Relaxed structures from a DFT study of W on Mo's site beside a vacancy of Te in free-standing monolayer 2H-MoTe2

They can include metastable forms and reference structures, such as a clean host or a free molecule. Learned potentials proposed many of the starting structures, and made any amorphous part.

A slab (Mo35Te71W, charge +1, net moment 1 μB), relaxed in r2SCAN+rVV10:
107
Lattice="21.2375 0 0 -10.6187 18.3922 0 0 0 20" pbc="T T F"
Te -1.779 5.07 8.144
Te 1.78 5.071 8.142
Te -6.941 14.247 8.118
Te 6.942 14.247 8.118
Te 3.586 2.039 8.162
Te 17.651 2.039 8.16
Te 7.107 2.058 8.192
Te 10.619 2.062 8.189
Te 14.131 2.058 8.192
Te 5.325 5.135 8.201
Te 8.861 5.136 8.182
Te 12.378 5.136 8.181
Te 15.914 5.135 8.202
Te 0 8.106 8.223
Te -3.542 8.169 8.171
Te 3.543 8.169 8.172
Te 7.096 8.203 8.185
Te 10.619 8.22 8.204
Te 14.143 8.203 8.186
Te -5.286 11.219 8.207
Te -1.756 11.206 8.183
Te 1.757 11.205 8.183
Te 5.287 11.219 8.207
Te 8.858 11.307 8.204
Te 12.38 11.307 8.204
Te -3.481 14.279 8.191
Te 0.001 14.277 8.189
Te 3.482 14.28 8.191
Te -5.216 17.341 8.189
Te 5.219 17.342 8.191
Te -8.67 17.368 8.187
Te -1.74 17.367 8.181
Te 1.741 17.367 8.181
Te 8.673 17.37 8.188
Te 10.62 14.501 8.318
Mo 3.703 0.04 9.997
Mo 7.133 -0.001 9.986
Mo 10.62 0.009 9.985
Mo 14.104 -0.001 9.986
Mo 17.538 0.044 9.997
Mo 1.887 3.115 9.959
Mo 5.324 3.076 9.978
Mo 8.86 3.097 9.983
Mo 12.378 3.097 9.983
Mo 15.915 3.075 9.979
Mo 19.348 3.11 9.96
Mo 0.001 5.996 9.979
Mo -3.513 6.143 9.973
Mo 3.514 6.142 9.973
Mo 7.105 6.164 9.982
Mo 10.62 6.158 9.985
Mo 14.133 6.164 9.982
Mo -1.787 9.168 9.984
Mo 1.788 9.169 9.984
Mo 5.303 9.169 9.987
Mo 15.936 9.168 9.987
Mo 8.843 9.252 9.991
Mo 12.395 9.253 9.991
Mo -3.5 12.24 9.99
Mo 0.001 12.226 9.988
Mo 3.5 12.241 9.99
Mo -7.05 12.279 9.996
Mo 7.052 12.28 9.996
Mo 10.619 12.341 10.002
Mo -8.502 15.287 10.009
Mo -5.249 15.28 9.995
Mo -1.74 15.324 9.988
Mo 1.741 15.324 9.988
Mo 5.251 15.28 9.995
Mo 8.504 15.288 10.009
W 10.62 16.897 10.032
Te 0.001 1.348 10.122
Te 0 8.1 11.742
Te 10.619 14.491 11.704
Te 3.574 2.058 11.799
Te 7.102 2.063 11.773
Te 10.619 2.064 11.778
Te 14.136 2.063 11.773
Te 17.664 2.059 11.802
Te -1.782 5.047 11.798
Te 1.783 5.048 11.8
Te 5.318 5.135 11.754
Te 8.858 5.135 11.785
Te 12.38 5.135 11.786
Te 15.921 5.135 11.754
Te -3.538 8.157 11.794
Te 3.539 8.157 11.793
Te 7.093 8.196 11.788
Te 10.619 8.214 11.773
Te 14.146 8.196 11.788
Te -5.281 11.211 11.775
Te -1.754 11.2 11.792
Te 1.755 11.199 11.792
Te 5.282 11.212 11.775
Te 8.854 11.298 11.788
Te 12.385 11.298 11.789
Te -3.475 14.277 11.792
Te 0.001 14.276 11.787
Te 3.476 14.278 11.792
Te -8.631 17.35 11.848
Te -5.204 17.345 11.796
Te 5.207 17.347 11.794
Te -1.738 17.371 11.791
Te 1.739 17.371 11.792
Te 8.634 17.351 11.848
Te -6.927 14.237 11.882
Te 6.929 14.238 11.882

A slab (Mo35Te71W, charge +1, net moment 1 μB), relaxed in r2SCAN+rVV10:
107
Lattice="21.2375 0 0 -10.6187 18.3922 0 0 0 20" pbc="T T F"
Te -0.001 2.059 8.022
Te 3.517 2.082 8.289
Te 17.719 2.082 8.286
Te -1.785 5.065 8.292
Te 1.783 5.061 8.296
Te 5.315 5.119 8.343
Te 15.92 5.12 8.343
Te -0.001 8.166 8.33
Te 10.619 14.309 8.346
Te -8.893 17.388 8.301
Te -5.312 17.379 8.322
Te 5.312 17.38 8.321
Te 8.896 17.39 8.301
Te 7.073 2.056 8.352
Te 10.618 2.056 8.371
Te 14.164 2.056 8.351
Te 8.851 5.116 8.379
Te 12.386 5.116 8.378
Te -3.546 8.165 8.354
Te 3.545 8.164 8.355
Te 7.082 8.177 8.379
Te 10.618 8.181 8.389
Te 14.156 8.178 8.379
Te -5.317 11.241 8.378
Te -1.772 11.235 8.359
Te 1.772 11.234 8.359
Te 5.317 11.24 8.378
Te 8.854 11.244 8.382
Te 12.384 11.243 8.382
Te -7.09 14.31 8.351
Te -3.547 14.306 8.36
Te 0 14.308 8.361
Te 3.547 14.306 8.36
Te 7.091 14.311 8.351
Te -1.77 17.378 8.356
Te 1.77 17.378 8.356
W 0.002 0.246 10.004
Mo 1.593 2.946 10.001
Mo -1.596 2.952 9.996
Mo 3.503 0.038 10.07
Mo 7.06 0.007 10.139
Mo 14.177 0.009 10.138
Mo 17.736 0.039 10.068
Mo 5.278 3.08 10.127
Mo 15.961 3.08 10.126
Mo -0.001 6.07 10.073
Mo 3.527 6.094 10.128
Mo 17.711 6.095 10.127
Mo -1.769 9.174 10.143
Mo 1.767 9.173 10.143
Mo -5.33 15.35 10.141
Mo 5.331 15.351 10.14
Mo 8.868 15.354 10.131
Mo 12.371 15.352 10.132
Mo 10.619 0.008 10.157
Mo 8.835 3.068 10.165
Mo 12.402 3.067 10.164
Mo 7.069 6.126 10.169
Mo 10.619 6.135 10.181
Mo 14.166 6.128 10.168
Mo -5.303 9.188 10.168
Mo 5.303 9.187 10.168
Mo 8.843 9.202 10.182
Mo 12.393 9.202 10.182
Mo -7.091 12.283 10.169
Mo -3.537 12.262 10.16
Mo 0.001 12.257 10.153
Mo 3.537 12.262 10.16
Mo 7.09 12.282 10.168
Mo 10.62 12.288 10.173
Mo -1.778 15.334 10.152
Mo 1.778 15.333 10.151
Te 7.033 2.046 11.939
Te 14.206 2.047 11.938
Te 3.392 2.055 11.86
Te 17.847 2.057 11.858
Te -1.697 4.959 11.857
Te 1.695 4.958 11.857
Te 5.277 5.094 11.949
Te 15.96 5.095 11.947
Te -3.516 8.13 11.942
Te -0.001 8.098 11.909
Te 3.515 8.131 11.942
Te -1.765 11.22 11.945
Te 1.765 11.219 11.945
Te -3.557 14.321 11.942
Te 0 14.309 11.943
Te 3.558 14.322 11.941
Te -7.1 14.353 11.947
Te 7.101 14.354 11.946
Te -5.369 17.413 11.909
Te -1.786 17.382 11.942
Te 1.787 17.382 11.942
Te 5.37 17.415 11.908
Te -8.935 17.52 11.852
Te 8.937 17.523 11.851
Te 10.619 2.047 11.955
Te 8.839 5.104 11.968
Te 12.399 5.104 11.968
Te 7.066 8.169 11.971
Te 10.618 8.179 11.978
Te 14.171 8.17 11.971
Te -5.309 11.245 11.956
Te 5.308 11.245 11.956
Te 8.85 11.259 11.971
Te 12.388 11.258 11.971
Te 10.619 14.354 11.953

A slab (Mo35Te71W, charge +2), relaxed in HSE06:
107
Lattice="21.0747 0 0 -10.5374 18.2512 0 0 0 20" pbc="T T F"
Te -1.713 5.094 8.117
Te 1.714 5.093 8.117
Te -6.868 14.105 8.117
Te 6.868 14.105 8.118
Te 7.005 2.047 8.215
Te 14.071 2.047 8.215
Te 10.538 2.055 8.2
Te 5.252 5.085 8.203
Te 8.775 5.081 8.218
Te 12.3 5.081 8.218
Te 15.822 5.086 8.203
Te -3.506 8.09 8.217
Te 0.001 8.116 8.216
Te 3.507 8.089 8.217
Te 7.033 8.116 8.201
Te 10.537 8.129 8.214
Te 14.042 8.116 8.201
Te -5.241 11.114 8.214
Te -1.744 11.141 8.203
Te 1.745 11.141 8.203
Te 5.241 11.113 8.215
Te 8.782 11.183 8.215
Te 12.293 11.183 8.215
Te -3.456 14.176 8.213
Te 0 14.188 8.198
Te 3.456 14.176 8.213
Te -8.57 17.166 8.173
Te -5.173 17.202 8.157
Te 5.174 17.202 8.158
Te 8.571 17.165 8.172
Te -1.737 17.256 8.217
Te 1.738 17.256 8.216
Te 3.386 2.064 8.318
Te 17.689 2.065 8.317
Te 10.538 14.341 8.309
Mo 7.019 0.001 10
Mo 10.538 0.042 10
Mo 14.055 0 10
Te -0.001 1.238 10
Mo 8.779 3.044 10
Mo 12.296 3.045 10
Mo 5.263 3.098 10
Mo 15.812 3.099 10
Mo -1.496 3.303 10
Mo 1.496 3.303 10
Mo -3.458 6.044 10
Mo 3.458 6.043 10
Mo 0.001 6.053 10
Mo 7.005 6.103 10
Mo 10.538 6.101 10
Mo 14.069 6.103 10
Mo -1.756 9.12 10
Mo 1.757 9.12 10
Mo 5.271 9.092 10
Mo 8.774 9.148 10
Mo 12.3 9.149 10
Mo 15.804 9.093 10
Mo -3.487 12.146 10
Mo 3.487 12.145 10
Mo -6.99 12.162 10
Mo 0 12.162 10
Mo 6.991 12.161 10
Mo 10.538 12.204 10
Mo -8.423 15.11 10
Mo 8.424 15.11 10
Mo -5.222 15.188 10
Mo -1.723 15.212 10
Mo 1.723 15.212 10
Mo 5.222 15.188 10
W 10.538 16.692 10
Mo -6.847 18.178 10
Mo 6.848 18.181 10
Te 3.385 2.064 11.682
Te 17.689 2.065 11.682
Te 10.538 14.341 11.69
Te 7.005 2.047 11.786
Te 14.071 2.047 11.785
Te 10.538 2.055 11.8
Te 5.252 5.085 11.797
Te 8.775 5.081 11.782
Te 12.3 5.081 11.782
Te 15.822 5.086 11.797
Te -3.507 8.09 11.783
Te 0 8.116 11.784
Te 3.507 8.089 11.783
Te 7.033 8.116 11.799
Te 10.538 8.129 11.786
Te 14.042 8.116 11.799
Te -5.241 11.114 11.785
Te -1.744 11.141 11.797
Te 1.745 11.141 11.797
Te 5.241 11.113 11.785
Te 8.782 11.183 11.785
Te 12.293 11.183 11.785
Te -3.456 14.176 11.787
Te 0 14.188 11.803
Te 3.456 14.176 11.787
Te -8.57 17.166 11.827
Te -5.173 17.201 11.843
Te 5.174 17.202 11.842
Te 8.571 17.165 11.827
Te -1.737 17.256 11.784
Te 1.738 17.256 11.784
Te -1.714 5.094 11.883
Te 1.714 5.093 11.883
Te -6.868 14.105 11.882
Te 6.869 14.105 11.882

A slab (Mo35Te71W, charge +1, net moment 3 μB), relaxed in HSE06:
107
Lattice="21.0747 0 0 -10.5374 18.2512 0 0 0 20" pbc="T T F"
Te 3.614 2.002 8.135
Te 17.46 2.001 8.135
Te -1.766 5.01 8.133
Te 1.766 5.01 8.134
Te -6.884 14.149 8.128
Te 6.884 14.149 8.128
Te 7.068 2.034 8.214
Te 10.537 2.041 8.209
Te 14.006 2.034 8.214
Te 5.275 5.09 8.242
Te 8.793 5.097 8.206
Te 12.282 5.097 8.206
Te 15.8 5.089 8.243
Te -3.514 8.089 8.194
Te 3.514 8.089 8.194
Te 7.044 8.14 8.202
Te 14.031 8.14 8.202
Te 10.537 8.162 8.225
Te -5.246 11.129 8.23
Te -1.741 11.105 8.196
Te 1.741 11.104 8.196
Te 5.246 11.129 8.23
Te 8.792 11.234 8.217
Te 12.282 11.234 8.217
Te -3.445 14.156 8.202
Te 0 14.153 8.212
Te 3.445 14.156 8.202
Te -5.15 17.193 8.2
Te -1.719 17.224 8.2
Te 1.719 17.224 8.2
Te 5.149 17.193 8.2
Te -8.57 17.272 8.186
Te 8.57 17.272 8.186
Te 0 8.011 8.272
Te 10.537 14.438 8.32
Mo 10.537 0.003 10
Mo 3.726 0.059 10.001
Mo 17.348 0.059 10.001
Te 0 1.542 10.001
Mo 5.298 3.027 10
Mo 15.776 3.026 10
Mo 2.063 3.14 10
Mo 8.8 3.067 10
Mo 12.274 3.066 10
Mo 19.011 3.141 10
Mo 0 5.885 10
Mo -3.457 6.082 9.999
Mo 3.458 6.082 9.999
Mo 7.053 6.122 10
Mo 10.537 6.114 10
Mo 14.022 6.122 10
Mo -1.788 9.094 9.999
Mo 1.788 9.094 9.999
Mo 5.266 9.088 9.999
Mo 15.809 9.088 9.999
Mo 8.775 9.193 9.999
Mo 12.3 9.193 9.999
Mo -3.463 12.141 9.999
Mo 0 12.112 9.999
Mo 3.463 12.141 9.999
Mo -7.003 12.2 10
Mo 7.003 12.2 10
Mo 10.537 12.278 10
Mo -8.433 15.214 10
Mo -5.195 15.153 10
Mo -1.728 15.196 10
Mo 1.728 15.196 10
Mo 5.195 15.153 10
Mo 8.433 15.214 10
W 10.537 16.843 10.001
Mo -3.449 18.238 10
Mo 3.448 18.238 10
Te 0 8.012 11.726
Te 10.538 14.437 11.68
Te 7.068 2.034 11.786
Te 10.537 2.041 11.791
Te 14.006 2.034 11.787
Te 5.275 5.09 11.757
Te 8.792 5.097 11.794
Te 12.282 5.097 11.794
Te 15.8 5.09 11.757
Te -3.513 8.089 11.805
Te 3.514 8.089 11.805
Te 7.044 8.14 11.797
Te 14.031 8.14 11.797
Te 10.537 8.162 11.775
Te -5.246 11.129 11.768
Te -1.741 11.104 11.802
Te 1.74 11.104 11.802
Te 5.246 11.129 11.769
Te 8.792 11.234 11.783
Te 12.282 11.234 11.782
Te -3.445 14.155 11.798
Te 0 14.152 11.787
Te 3.445 14.155 11.798
Te -5.149 17.193 11.801
Te -1.719 17.224 11.8
Te 1.718 17.224 11.8
Te 5.149 17.192 11.801
Te -8.57 17.272 11.816
Te 8.57 17.272 11.815
Te 3.614 2.002 11.866
Te 17.46 2.001 11.866
Te -1.766 5.011 11.866
Te 1.766 5.011 11.866
Te -6.884 14.148 11.872
Te 6.884 14.148 11.872

A slab (Mo35Te71W, charge +1, net moment 1 μB), relaxed in HSE06:
107
Lattice="21.0747 0 0 -10.5374 18.2512 0 0 0 20" pbc="T T F"
Te 3.619 2 8.108
Te 17.459 2.008 8.139
Te -1.776 5.01 8.124
Te 1.756 5 8.135
Te -6.883 14.157 8.13
Te 6.889 14.154 8.128
Te 7.086 2.024 8.181
Te 10.539 2.043 8.219
Te 14.003 2.037 8.209
Te 8.789 5.095 8.201
Te 12.281 5.101 8.198
Te -3.516 8.093 8.189
Te 3.507 8.093 8.179
Te 7.037 8.136 8.194
Te 14.027 8.145 8.201
Te 10.532 8.162 8.236
Te -5.247 11.133 8.237
Te -1.74 11.104 8.193
Te 1.74 11.108 8.188
Te 5.244 11.126 8.244
Te 8.791 11.237 8.215
Te 12.281 11.241 8.213
Te -3.443 14.154 8.194
Te 0.002 14.152 8.219
Te 3.448 14.159 8.198
Te -5.147 17.198 8.203
Te -1.717 17.223 8.202
Te 1.721 17.225 8.194
Te 5.15 17.198 8.205
Te -8.577 17.291 8.181
Te 8.575 17.282 8.183
Te 5.256 5.066 8.293
Te 15.796 5.095 8.252
Te 0.002 8.003 8.293
Te 10.543 14.445 8.326
Mo 7.095 0.013 10
Mo 3.735 0.074 10
Mo 17.356 0.061 10
Te 0.012 1.574 10
Mo 5.326 2.926 10
Mo 15.767 3.022 10
Mo 2.124 3.122 10
Mo 8.779 3.064 10
Mo 12.281 3.079 10
Mo 19.015 3.152 10.001
Mo -0.012 5.847 10
Mo -3.452 6.092 10
Mo 3.393 6.11 10
Mo 7.071 6.134 10
Mo 10.537 6.098 10
Mo 14.007 6.13 10
Mo -1.801 9.099 9.999
Mo 1.807 9.109 9.999
Mo 5.259 9.063 10
Mo 15.808 9.085 10
Mo 8.756 9.198 10
Mo 12.303 9.204 10
Mo -3.456 12.147 9.999
Mo 0.002 12.102 9.999
Mo 3.45 12.148 9.999
Mo -7.009 12.208 10
Mo 7.011 12.207 10
Mo 10.538 12.277 10
Mo -8.427 15.237 10
Mo -5.183 15.15 10
Mo -1.736 15.195 9.999
Mo 1.736 15.203 9.999
Mo 5.196 15.152 9.999
Mo 8.436 15.227 10
W 10.541 16.861 10
Mo 0.007 18.245 9.999
Mo 3.44 18.246 10
Te 5.256 5.067 11.707
Te 15.796 5.095 11.747
Te 0.002 8.003 11.706
Te 10.543 14.445 11.674
Te 7.086 2.024 11.818
Te 10.539 2.043 11.78
Te 14.003 2.037 11.791
Te 8.789 5.095 11.799
Te 12.281 5.1 11.802
Te -3.516 8.093 11.81
Te 3.507 8.093 11.82
Te 7.037 8.136 11.806
Te 14.027 8.145 11.799
Te 10.532 8.162 11.764
Te -5.246 11.133 11.763
Te -1.74 11.104 11.806
Te 1.74 11.108 11.81
Te 5.244 11.126 11.755
Te 8.791 11.237 11.785
Te 12.282 11.241 11.787
Te -3.443 14.155 11.805
Te 0.002 14.152 11.779
Te 3.448 14.159 11.8
Te -5.147 17.198 11.796
Te -1.717 17.223 11.797
Te 1.721 17.225 11.805
Te 5.149 17.198 11.794
Te -8.577 17.292 11.819
Te 8.575 17.283 11.818
Te 3.62 2 11.892
Te 17.458 2.008 11.861
Te -1.776 5.01 11.876
Te 1.755 5.001 11.865
Te -6.883 14.158 11.87
Te 6.889 14.154 11.872

A slab (Mo35Te71W, charge -1, net moment 1 μB), relaxed in r2SCAN+rVV10:
107
Lattice="21.2375 0 0 -10.6187 18.3922 0 0 0 20" pbc="T T F"
Te 0 2.085 8.036
Te 3.565 2.053 8.234
Te 17.672 2.053 8.235
Te 7.085 2.048 8.34
Te 14.152 2.048 8.34
Te -1.782 5.079 8.283
Te 1.781 5.079 8.283
Te 5.318 5.114 8.327
Te 15.919 5.114 8.327
Te -3.542 8.17 8.345
Te 0 8.17 8.315
Te 3.542 8.17 8.345
Te -7.093 14.314 8.349
Te 7.092 14.314 8.349
Te 10.618 14.313 8.344
Te -8.894 17.398 8.298
Te -5.302 17.362 8.309
Te -1.766 17.368 8.345
Te 1.766 17.368 8.345
Te 5.301 17.362 8.309
Te 8.893 17.398 8.298
Te 10.618 2.046 8.355
Te 8.853 5.114 8.365
Te 12.384 5.114 8.365
Te 7.081 8.179 8.374
Te 10.618 8.182 8.379
Te 14.156 8.179 8.374
Te -5.316 11.241 8.368
Te -1.772 11.235 8.355
Te 1.772 11.235 8.355
Te 5.315 11.241 8.368
Te 8.851 11.247 8.378
Te 12.386 11.248 8.378
Te -3.541 14.3 8.352
Te 0 14.3 8.35
Te 3.541 14.3 8.352
W -0.001 0.253 10
Mo 1.704 2.917 9.954
Mo 19.533 2.917 9.955
Mo 3.529 0.032 10.055
Mo 10.618 0 10.143
Mo 17.708 0.032 10.055
Mo 5.279 3.064 10.102
Mo 8.845 3.063 10.148
Mo 12.392 3.063 10.148
Mo 15.957 3.064 10.102
Mo 0 6.101 10.07
Mo 3.538 6.102 10.108
Mo 17.699 6.101 10.108
Mo -1.76 9.177 10.133
Mo 1.76 9.177 10.133
Mo 0 12.258 10.146
Mo -5.319 15.341 10.13
Mo -1.77 15.327 10.142
Mo 1.769 15.327 10.142
Mo 5.318 15.341 10.13
Mo -8.87 15.362 10.121
Mo 8.869 15.362 10.121
Mo -3.551 18.39 10.124
Mo 3.551 18.39 10.123
Mo 7.072 6.121 10.152
Mo 10.618 6.133 10.166
Mo 14.165 6.121 10.152
Mo -5.299 9.193 10.157
Mo 5.299 9.193 10.157
Mo 8.849 9.202 10.172
Mo 12.388 9.202 10.172
Mo -7.081 12.281 10.16
Mo -3.54 12.26 10.151
Mo 3.54 12.26 10.151
Mo 7.081 12.281 10.16
Mo 10.618 12.287 10.164
Te -1.713 4.94 11.812
Te 1.713 4.94 11.812
Te -8.928 17.534 11.837
Te 8.927 17.533 11.838
Te 3.423 2.034 11.865
Te 7.036 2.043 11.914
Te 10.618 2.04 11.94
Te 14.201 2.043 11.914
Te 17.813 2.034 11.865
Te 5.277 5.084 11.922
Te 8.838 5.1 11.95
Te 12.399 5.1 11.95
Te 15.96 5.083 11.922
Te -3.514 8.128 11.925
Te 0 8.106 11.908
Te 3.513 8.128 11.925
Te -5.307 11.243 11.948
Te -1.767 11.219 11.933
Te 1.766 11.219 11.933
Te 5.307 11.243 11.948
Te -3.551 14.317 11.931
Te 0 14.305 11.936
Te 3.551 14.317 11.931
Te -7.102 14.357 11.931
Te 7.101 14.357 11.93
Te 10.618 14.36 11.939
Te -5.358 17.402 11.895
Te -1.785 17.377 11.928
Te 1.784 17.377 11.927
Te 5.357 17.402 11.895
Te 7.065 8.166 11.95
Te 10.618 8.176 11.964
Te 14.172 8.166 11.951
Te 8.847 11.26 11.957
Te 12.389 11.26 11.957

A slab (Mo35Te71W, charge -1, net moment 1 μB), relaxed in r2SCAN+rVV10:
107
Lattice="21.2375 0 0 -10.6187 18.3922 0 0 0 20" pbc="T T F"
Te 3.651 2.029 8.116
Te 17.585 2.029 8.115
Te -6.946 14.272 8.125
Te 6.945 14.272 8.124
Te 7.13 2.045 8.207
Te 14.106 2.045 8.206
Te 10.618 2.051 8.218
Te -1.785 5.031 8.161
Te 1.785 5.031 8.162
Te 8.858 5.137 8.2
Te 12.378 5.137 8.2
Te -3.537 8.163 8.182
Te 3.536 8.163 8.182
Te 7.091 8.207 8.203
Te 10.618 8.228 8.23
Te 14.145 8.206 8.203
Te -5.286 11.226 8.23
Te -1.754 11.197 8.193
Te 1.753 11.197 8.193
Te 5.285 11.226 8.23
Te 8.858 11.327 8.213
Te 12.378 11.327 8.213
Te -3.476 14.274 8.198
Te -0.001 14.266 8.212
Te 3.475 14.274 8.198
Te -5.195 17.342 8.21
Te 5.194 17.342 8.211
Te -8.654 17.432 8.19
Te -1.73 17.352 8.189
Te 1.729 17.352 8.189
Te 8.653 17.432 8.19
Te 5.31 5.122 8.259
Te 15.927 5.122 8.259
Te -0.001 8.076 8.269
Te 10.618 14.548 8.319
Mo 3.744 0.087 10.001
Mo 17.493 0.088 10.001
Te -0.001 1.503 9.999
Mo 5.348 3.02 10.001
Mo 15.888 3.019 10.001
Mo 2.075 3.087 9.999
Mo 8.863 3.098 10.003
Mo 12.374 3.098 10.002
Mo 19.16 3.086 9.998
Mo 0 5.944 9.999
Mo -3.477 6.165 10
Mo 3.477 6.165 10
Mo 7.119 6.175 10.002
Mo 10.618 6.156 10.003
Mo 14.118 6.174 10.002
Mo -1.805 9.175 10.001
Mo 1.803 9.175 10.001
Mo 5.296 9.167 10.002
Mo 15.941 9.167 10.002
Mo 8.836 9.273 10.003
Mo 12.4 9.273 10.003
Mo -3.487 12.245 10.002
Mo -0.001 12.21 10.002
Mo 3.485 12.245 10.002
Mo -7.059 12.304 10.002
Mo 7.058 12.304 10.002
Mo 10.618 12.374 10.002
Mo -8.506 15.34 10.002
Mo -5.24 15.268 10.002
Mo -1.744 15.319 10.003
Mo 1.742 15.319 10.003
Mo 5.238 15.267 10.002
Mo 8.505 15.341 10.002
W 10.618 16.974 10.002
Mo -3.447 18.379 10.002
Mo -0.001 18.374 10.003
Mo 3.445 18.379 10.002
Te 5.308 5.122 11.743
Te 15.929 5.121 11.743
Te -0.001 8.074 11.731
Te 10.618 14.548 11.685
Te 7.129 2.045 11.797
Te 14.107 2.045 11.797
Te 10.618 2.051 11.787
Te -1.784 5.03 11.837
Te 1.784 5.03 11.837
Te 8.858 5.137 11.805
Te 12.379 5.137 11.805
Te -3.536 8.161 11.82
Te 3.535 8.162 11.82
Te 7.091 8.206 11.801
Te 10.618 8.228 11.775
Te 14.146 8.206 11.801
Te -5.286 11.225 11.774
Te -1.754 11.196 11.81
Te 1.753 11.196 11.81
Te 5.285 11.225 11.774
Te 8.858 11.328 11.792
Te 12.378 11.328 11.792
Te -3.477 14.273 11.806
Te -0.001 14.265 11.793
Te 3.475 14.274 11.807
Te -5.195 17.342 11.794
Te 5.195 17.343 11.793
Te -8.653 17.434 11.813
Te -1.73 17.353 11.816
Te 1.729 17.352 11.816
Te 8.653 17.434 11.813
Te 3.649 2.031 11.884
Te 17.587 2.031 11.885
Te -6.946 14.272 11.88
Te 6.944 14.272 11.88

A slab (Mo35Te71W, charge -1, net moment 3 μB), relaxed in r2SCAN+rVV10:
107
Lattice="21.2375 0 0 -10.6187 18.3922 0 0 0 20" pbc="T T F"
Te 17.605 2.039 8.13
Te 1.766 5.138 8.092
Te -6.924 14.233 8.128
Te 6.959 14.279 8.125
Te -5.157 17.29 8.148
Te 3.529 1.985 8.223
Te 7.08 2.033 8.208
Te 14.108 2.048 8.21
Te 10.603 2.052 8.209
Te -1.779 5.061 8.169
Te 5.28 5.112 8.241
Te 8.834 5.121 8.209
Te 12.368 5.13 8.199
Te -3.539 8.167 8.18
Te 3.543 8.183 8.191
Te 7.085 8.197 8.201
Te 10.61 8.214 8.224
Te 14.14 8.196 8.203
Te -5.275 11.207 8.221
Te -1.744 11.206 8.189
Te 1.763 11.213 8.191
Te 5.295 11.237 8.222
Te 8.858 11.316 8.213
Te 12.381 11.31 8.212
Te -3.461 14.256 8.197
Te 0.011 14.272 8.204
Te 3.488 14.285 8.2
Te 5.209 17.35 8.202
Te -8.621 17.356 8.17
Te -1.729 17.354 8.201
Te 1.736 17.359 8.187
Te 8.682 17.437 8.195
Te 15.925 5.124 8.252
Te -0.007 8.118 8.258
Te 10.625 14.526 8.315
Mo 17.509 0.078 10
Te 0.018 1.52 10.002
Mo 5.317 3.036 10.001
Mo 15.892 3.032 9.999
Mo 8.837 3.07 10
Mo 12.358 3.092 10
Mo 19.201 3.112 9.999
Mo 1.939 3.312 10
Mo 0.01 6.004 9.999
Mo 10.606 6.148 10
Mo -3.487 6.173 9.999
Mo 3.473 6.169 10
Mo 7.079 6.162 10
Mo 14.115 6.164 10
Mo -1.807 9.191 10
Mo 1.797 9.196 10
Mo 5.308 9.186 10
Mo 15.94 9.161 10
Mo 8.833 9.256 10.001
Mo 12.391 9.256 10
Mo -3.481 12.23 10
Mo 0.01 12.224 10
Mo -7.04 12.269 10.001
Mo 3.5 12.252 10
Mo 7.062 12.307 10.001
Mo 10.62 12.36 10.001
Mo -8.499 15.287 10.001
Mo -5.215 15.259 10.001
Mo -1.732 15.306 10.001
Mo 1.747 15.325 10
Mo 5.255 15.283 10
Mo 8.527 15.342 10.001
W 10.656 16.958 10.001
Mo -6.81 18.284 10.001
Mo -3.485 18.361 10.001
Mo 0.008 18.387 10
Mo 3.46 18.378 10
Te 15.926 5.124 11.747
Te -0.008 8.118 11.741
Te 10.625 14.526 11.686
Te 3.529 1.986 11.779
Te 7.081 2.034 11.793
Te 14.108 2.048 11.79
Te 10.603 2.052 11.791
Te -1.779 5.06 11.829
Te 5.28 5.112 11.759
Te 8.834 5.121 11.792
Te 12.368 5.13 11.801
Te -3.538 8.167 11.82
Te 3.543 8.183 11.809
Te 7.085 8.197 11.8
Te 10.61 8.214 11.777
Te 14.141 8.196 11.798
Te -5.275 11.207 11.78
Te -1.744 11.205 11.811
Te 1.763 11.213 11.81
Te 5.295 11.237 11.779
Te 8.858 11.316 11.788
Te 12.381 11.309 11.789
Te -3.461 14.255 11.804
Te 0.011 14.272 11.797
Te 3.488 14.285 11.801
Te -8.621 17.356 11.833
Te -1.728 17.354 11.8
Te 1.737 17.359 11.813
Te 5.209 17.35 11.798
Te 8.681 17.437 11.806
Te 17.605 2.04 11.868
Te 1.766 5.139 11.908
Te -6.924 14.233 11.874
Te 6.959 14.279 11.876
Te -5.157 17.29 11.853
